Relaxed structures from a DFT study of CH3NCH2 adsorbed on Si-terminated NbSi2(10-12)

They can include metastable forms and reference structures, such as a clean host or a free molecule. Learned potentials proposed many of the starting structures, and made any amorphous part.

A slab (C2H5NNb27Si60), relaxed in rev-vdW-DF2 with the first 45 atoms held:
95
Lattice="14.3393 0 0 -4.658 10.7008 0 0 0 25" pbc="T T F"
Si 10.837 1.617 6
Si 6.56 2.243 6.037
Si -0.275 5.184 6
Si 9.787 5.81 6.037
Si 2.952 8.751 6
Si -1.325 9.377 6.037
Si 13.782 0.504 6.487
Si 2.67 4.071 6.487
Si 5.897 7.638 6.487
Nb 8.364 0.541 6.881
Si 4.105 1.081 6.863
Nb 11.592 4.108 6.881
Si 7.332 4.648 6.863
Nb 0.479 7.674 6.881
Si 10.559 8.215 6.863
Nb 0.284 2.986 7.313
Nb 3.511 6.553 7.313
Nb 6.738 10.12 7.313
Nb 1.702 0.082 7.744
Nb 4.929 3.648 7.744
Nb 8.156 7.215 7.744
Si 9.119 3.031 7.763
Si -1.993 6.598 7.763
Si 1.234 10.165 7.763
Si 12.238 1.901 8.138
Si 1.126 5.468 8.138
Si 4.353 9.035 8.138
Si 6.803 2.023 8.588
Si 2.526 2.649 8.626
Si 10.03 5.59 8.588
Si 5.753 6.216 8.626
Si -1.082 9.157 8.588
Si 8.981 9.783 8.626
Si 9.748 0.911 9.076
Si -1.364 4.478 9.076
Si 1.863 8.045 9.076
Nb 4.331 0.947 9.47
Si 0.071 1.487 9.451
Nb 7.558 4.514 9.47
Si 3.298 5.054 9.451
Nb 10.785 8.081 9.47
Si 6.525 8.621 9.451
Nb 10.589 3.393 9.901
Nb -0.523 6.96 9.901
Nb 2.704 10.526 9.901
Nb 12.005 0.494 10.309
Si 5.095 3.433 10.318
Nb 0.9 4.059 10.3
Si 8.313 6.993 10.318
Nb 4.125 7.619 10.296
Si -2.802 10.563 10.323
Si 8.225 2.305 10.704
Si 11.447 5.872 10.707
Si 0.333 9.434 10.699
Si 12.83 3.076 11.179
Si 1.722 6.625 11.173
Si 9.178 9.566 11.237
Si 4.959 10.194 11.173
Si 2.714 2.422 11.284
Si 5.952 5.996 11.253
Si 8.938 4.899 11.711
Si -2.183 8.476 11.705
Si 5.695 1.308 11.752
Nb 0.291 1.391 12.027
Nb 3.525 4.956 12.038
Nb 6.768 8.51 12.038
Si 10.474 1.9 12.212
Si -0.676 5.475 12.217
Si 2.606 9.027 12.214
Nb 3.335 0.197 12.445
Nb 6.599 3.767 12.399
Nb 9.812 7.345 12.398
Nb 7.999 0.888 12.837
Nb 0.083 8.025 12.837
Si 12.277 0.229 12.948
Si 1.101 3.834 12.914
Nb 11.192 4.465 12.866
Si 4.376 7.361 12.934
Si 4.259 2.732 13.196
Si 7.419 6.202 13.208
Si -3.736 9.777 13.213
Si 12.792 2.6 13.576
Si 8.928 3.282 13.595
Si 1.726 6.212 13.581
Si -2.184 6.888 13.614
Si 4.936 9.728 13.569
Si 1.021 10.414 13.62
N 3.75 1.465 14.428
H 1.896 2.345 14.982
C 4.925 0.786 15.063
C 2.744 1.827 15.448
H 5.594 1.508 15.566
H 4.543 0.082 15.822
H 2.371 0.909 15.929
H 3.193 2.483 16.215

A slab (C2H5NNb27Si60), relaxed in rev-vdW-DF2 with the first 45 atoms held:
95
Lattice="14.3393 0 0 -4.658 10.7008 0 0 0 25" pbc="T T F"
Si 10.837 1.617 6
Si 6.56 2.243 6.037
Si -0.275 5.184 6
Si 9.787 5.81 6.037
Si 2.952 8.751 6
Si -1.325 9.377 6.037
Si 13.782 0.504 6.487
Si 2.67 4.071 6.487
Si 5.897 7.638 6.487
Nb 8.364 0.541 6.881
Si 4.105 1.081 6.863
Nb 11.592 4.108 6.881
Si 7.332 4.648 6.863
Nb 0.479 7.674 6.881
Si 10.559 8.215 6.863
Nb 0.284 2.986 7.313
Nb 3.511 6.553 7.313
Nb 6.738 10.12 7.313
Nb 1.702 0.082 7.744
Nb 4.929 3.648 7.744
Nb 8.156 7.215 7.744
Si 9.119 3.031 7.763
Si -1.993 6.598 7.763
Si 1.234 10.165 7.763
Si 12.238 1.901 8.138
Si 1.126 5.468 8.138
Si 4.353 9.035 8.138
Si 6.803 2.023 8.588
Si 2.526 2.649 8.626
Si 10.03 5.59 8.588
Si 5.753 6.216 8.626
Si -1.082 9.157 8.588
Si 8.981 9.783 8.626
Si 9.748 0.911 9.076
Si -1.364 4.478 9.076
Si 1.863 8.045 9.076
Nb 4.331 0.947 9.47
Si 0.071 1.487 9.451
Nb 7.558 4.514 9.47
Si 3.298 5.054 9.451
Nb 10.785 8.081 9.47
Si 6.525 8.621 9.451
Nb 10.589 3.393 9.901
Nb -0.523 6.96 9.901
Nb 2.704 10.526 9.901
Nb 12.016 0.488 10.312
Si 5.089 3.428 10.32
Nb 0.894 4.059 10.295
Si 8.307 6.989 10.31
Nb 4.119 7.628 10.312
Si -2.786 10.569 10.311
Si 8.225 2.3 10.706
Si 11.443 5.867 10.707
Si 0.338 9.426 10.709
Si 2.733 2.439 11.241
Si 12.832 3.056 11.158
Si 5.953 5.997 11.242
Si 1.725 6.639 11.19
Si 4.953 10.206 11.182
Si 9.187 9.548 11.322
Si 5.723 1.337 11.701
Si 8.937 4.897 11.7
Si -2.222 8.436 11.774
Nb 0.315 1.409 12.018
Nb 3.539 4.952 12.044
Nb 6.765 8.514 12.04
Si 10.45 1.881 12.208
Si -0.623 5.444 12.172
Si 2.582 9.028 12.216
Nb 3.389 0.212 12.373
Nb 6.6 3.769 12.4
Nb 9.796 7.292 12.466
Nb 11.211 4.455 12.841
Si 12.271 0.257 12.94
Nb 7.969 0.895 12.867
Si 1.164 3.803 12.923
Nb 0.069 8.023 12.88
Si 4.394 7.359 12.952
Si 4.2 2.637 13.201
Si 7.378 6.191 13.22
Si -3.594 9.94 13.213
Si 12.902 2.687 13.567
Si 8.95 3.297 13.608
Si 1.686 6.174 13.589
Si 4.903 9.72 13.581
Si 1.04 10.418 13.584
Si -2.231 6.851 13.721
N 10.59 7.568 14.601
C -3.86 9.016 14.871
H 9.469 9.237 15.262
H 10.269 5.703 15.563
H -3.125 9.347 15.632
C 10.145 6.777 15.765
H 9.077 6.97 15.959
H 10.732 7.05 16.66

A slab (C2H5NNb27Si60), relaxed in rev-vdW-DF2 with the first 45 atoms held:
95
Lattice="14.3393 0 0 -4.658 10.7008 0 0 0 25" pbc="T T F"
Si 10.837 1.617 6
Si 6.56 2.243 6.037
Si -0.275 5.184 6
Si 9.787 5.81 6.037
Si 2.952 8.751 6
Si -1.325 9.377 6.037
Si 13.782 0.504 6.487
Si 2.67 4.071 6.487
Si 5.897 7.638 6.487
Nb 8.364 0.541 6.881
Si 4.105 1.081 6.863
Nb 11.592 4.108 6.881
Si 7.332 4.648 6.863
Nb 0.479 7.674 6.881
Si 10.559 8.215 6.863
Nb 0.284 2.986 7.313
Nb 3.511 6.553 7.313
Nb 6.738 10.12 7.313
Nb 1.702 0.082 7.744
Nb 4.929 3.648 7.744
Nb 8.156 7.215 7.744
Si 9.119 3.031 7.763
Si -1.993 6.598 7.763
Si 1.234 10.165 7.763
Si 12.238 1.901 8.138
Si 1.126 5.468 8.138
Si 4.353 9.035 8.138
Si 6.803 2.023 8.588
Si 2.526 2.649 8.626
Si 10.03 5.59 8.588
Si 5.753 6.216 8.626
Si -1.082 9.157 8.588
Si 8.981 9.783 8.626
Si 9.748 0.911 9.076
Si -1.364 4.478 9.076
Si 1.863 8.045 9.076
Nb 4.331 0.947 9.47
Si 0.071 1.487 9.451
Nb 7.558 4.514 9.47
Si 3.298 5.054 9.451
Nb 10.785 8.081 9.47
Si 6.525 8.621 9.451
Nb 10.589 3.393 9.901
Nb -0.523 6.96 9.901
Nb 2.704 10.526 9.901
Nb 11.999 0.495 10.303
Si 5.086 3.429 10.321
Nb 0.892 4.057 10.313
Si 8.296 6.987 10.304
Nb 4.115 7.626 10.308
Si -2.804 10.578 10.314
Si 8.221 2.305 10.711
Si 11.455 5.851 10.706
Si 0.341 9.433 10.714
Si 12.843 3.044 11.183
Si 1.715 6.625 11.167
Si 4.951 10.192 11.169
Si 2.727 2.44 11.252
Si 5.946 5.995 11.261
Si 9.172 9.585 11.26
Si -2.154 8.462 11.634
Si 5.722 1.334 11.691
Si 8.933 4.888 11.714
Nb 0.331 1.357 12.045
Nb 3.526 4.955 12.04
Nb 6.771 8.511 12.033
Si 10.461 1.892 12.223
Si -0.664 5.489 12.242
Si 2.547 9.034 12.191
Nb 3.372 0.22 12.378
Nb 6.585 3.768 12.408
Nb 9.775 7.352 12.361
Si 12.259 0.212 12.949
Nb 7.966 0.877 12.856
Nb 11.195 4.42 12.855
Si 4.363 7.382 12.94
Nb 0.051 8.052 12.907
Si 1.159 3.786 12.955
Si 4.223 2.643 13.192
Si 7.439 6.201 13.204
Si -3.486 9.705 13.291
Si 12.815 2.575 13.58
Si 8.92 3.292 13.61
Si 1.738 6.231 13.558
Si -2.359 6.818 13.553
Si 4.961 9.756 13.57
Si 1.045 10.48 13.61
N -1.524 8.005 14.667
C -2.322 9.255 14.858
H -1.633 10.085 15.11
H -3 9.13 15.725
H -0.532 6.515 15.809
C -1.016 7.49 15.961
H -0.275 8.193 16.374
H -1.845 7.374 16.681

A slab (C2H5NNb27Si60), relaxed in rev-vdW-DF2 with the first 45 atoms held:
95
Lattice="14.3393 0 0 -4.658 10.7008 0 0 0 25" pbc="T T F"
Si 10.837 1.617 6
Si 6.56 2.243 6.037
Si -0.275 5.184 6
Si 9.787 5.81 6.037
Si 2.952 8.751 6
Si -1.325 9.377 6.037
Si 13.782 0.504 6.487
Si 2.67 4.071 6.487
Si 5.897 7.638 6.487
Nb 8.364 0.541 6.881
Si 4.105 1.081 6.863
Nb 11.592 4.108 6.881
Si 7.332 4.648 6.863
Nb 0.479 7.674 6.881
Si 10.559 8.215 6.863
Nb 0.284 2.986 7.313
Nb 3.511 6.553 7.313
Nb 6.738 10.12 7.313
Nb 1.702 0.082 7.744
Nb 4.929 3.648 7.744
Nb 8.156 7.215 7.744
Si 9.119 3.031 7.763
Si -1.993 6.598 7.763
Si 1.234 10.165 7.763
Si 12.238 1.901 8.138
Si 1.126 5.468 8.138
Si 4.353 9.035 8.138
Si 6.803 2.023 8.588
Si 2.526 2.649 8.626
Si 10.03 5.59 8.588
Si 5.753 6.216 8.626
Si -1.082 9.157 8.588
Si 8.981 9.783 8.626
Si 9.748 0.911 9.076
Si -1.364 4.478 9.076
Si 1.863 8.045 9.076
Nb 4.331 0.947 9.47
Si 0.071 1.487 9.451
Nb 7.558 4.514 9.47
Si 3.298 5.054 9.451
Nb 10.785 8.081 9.47
Si 6.525 8.621 9.451
Nb 10.589 3.393 9.901
Nb -0.523 6.96 9.901
Nb 2.704 10.526 9.901
Nb 12.004 0.498 10.325
Si 5.114 3.43 10.31
Nb 0.892 4.047 10.346
Si 8.312 6.995 10.316
Nb 4.12 7.628 10.305
Si -2.816 10.559 10.334
Si 8.208 2.308 10.71
Si 11.445 5.873 10.709
Si 0.34 9.433 10.707
Si 2.752 2.414 11.156
Si 12.85 3.097 11.2
Si 5.98 6.001 11.235
Si 1.705 6.631 11.185
Si 9.204 9.573 11.217
Si 4.955 10.207 11.184
Si 5.68 1.319 11.748
Si 8.921 4.902 11.715
Si -2.172 8.465 11.696
Nb 3.563 4.996 11.998
Nb 6.757 8.51 12.043
Nb 0.34 1.394 12.096
Si 10.425 1.895 12.159
Si 2.578 9.049 12.193
Si -0.665 5.429 12.268
Nb 3.326 0.218 12.418
Nb 6.58 3.766 12.418
Nb 9.804 7.343 12.394
Nb 7.948 0.888 12.87
Nb 11.173 4.446 12.853
Si 4.369 7.411 12.937
Nb 0.081 8.03 12.873
Si 12.369 0.093 12.991
Si 1.37 4.022 12.961
Si 4.145 2.756 13.131
Si 7.404 6.198 13.22
Si -3.743 9.731 13.237
Si 12.529 2.4 13.523
Si 8.907 3.28 13.587
Si 1.957 6.436 13.611
Si -2.195 6.862 13.6
Si 4.921 9.759 13.582
Si 1.041 10.397 13.606
N 1.432 2.519 14.059
C 2.793 1.959 14.317
H 2.69 0.825 14.404
H 3.131 2.206 15.341
H -0.202 3.203 15.258
C 0.752 2.667 15.37
H 0.552 1.675 15.804
H 1.39 3.245 16.062

A slab (C2H5NNb27Si60), relaxed in rev-vdW-DF2 with the first 45 atoms held:
95
Lattice="14.3393 0 0 -4.658 10.7008 0 0 0 25" pbc="T T F"
Si 10.837 1.617 6
Si 6.56 2.243 6.037
Si -0.275 5.184 6
Si 9.787 5.81 6.037
Si 2.952 8.751 6
Si -1.325 9.377 6.037
Si 13.782 0.504 6.487
Si 2.67 4.071 6.487
Si 5.897 7.638 6.487
Nb 8.364 0.541 6.881
Si 4.105 1.081 6.863
Nb 11.592 4.108 6.881
Si 7.332 4.648 6.863
Nb 0.479 7.674 6.881
Si 10.559 8.215 6.863
Nb 0.284 2.986 7.313
Nb 3.511 6.553 7.313
Nb 6.738 10.12 7.313
Nb 1.702 0.082 7.744
Nb 4.929 3.648 7.744
Nb 8.156 7.215 7.744
Si 9.119 3.031 7.763
Si -1.993 6.598 7.763
Si 1.234 10.165 7.763
Si 12.238 1.901 8.138
Si 1.126 5.468 8.138
Si 4.353 9.035 8.138
Si 6.803 2.023 8.588
Si 2.526 2.649 8.626
Si 10.03 5.59 8.588
Si 5.753 6.216 8.626
Si -1.082 9.157 8.588
Si 8.981 9.783 8.626
Si 9.748 0.911 9.076
Si -1.364 4.478 9.076
Si 1.863 8.045 9.076
Nb 4.331 0.947 9.47
Si 0.071 1.487 9.451
Nb 7.558 4.514 9.47
Si 3.298 5.054 9.451
Nb 10.785 8.081 9.47
Si 6.525 8.621 9.451
Nb 10.589 3.393 9.901
Nb -0.523 6.96 9.901
Nb 2.704 10.526 9.901
Nb 12.002 0.49 10.312
Si 5.069 3.424 10.315
Nb 0.889 4.055 10.307
Si 8.315 6.994 10.325
Si -2.808 10.55 10.333
Nb 4.131 7.621 10.359
Si 8.207 2.324 10.695
Si 11.439 5.872 10.713
Si 0.306 9.434 10.701
Si 6.012 5.967 11.15
Si 2.732 2.421 11.238
Si 12.837 3.057 11.171
Si 1.739 6.641 11.209
Si 4.962 10.253 11.207
Si 9.183 9.56 11.257
Si 5.687 1.348 11.731
Si 8.932 4.893 11.695
Si -2.193 8.46 11.721
Nb 0.311 1.372 12.035
Nb 3.525 4.922 12.038
Nb 6.746 8.513 12.055
Si 2.517 8.99 12.098
Si 10.446 1.901 12.169
Si -0.661 5.449 12.199
Nb 3.348 0.214 12.438
Nb 6.562 3.771 12.4
Nb 9.794 7.332 12.419
Si 12.298 0.214 12.942
Nb 7.953 0.882 12.861
Si 1.152 3.737 12.948
Nb 11.178 4.433 12.86
Nb 0.061 7.983 12.856
Si 4.733 6.977 13.081
Si 4.147 2.637 13.232
Si 7.383 6.2 13.23
Si -3.694 9.762 13.228
Si 4.54 9.285 13.413
Si 1.028 10.313 13.522
Si 12.825 2.603 13.565
Si 8.89 3.316 13.583
Si 1.579 6.051 13.583
Si -2.215 6.837 13.591
N 4.029 10.51 14.686
C 2.595 10.595 15.002
H 10.612 0.376 15.326
H 2.219 9.649 15.434
C 9.588 0.337 15.725
H 7.062 0.721 15.701
H 9.282 1.357 16.007
H 4.911 10.387 16.614
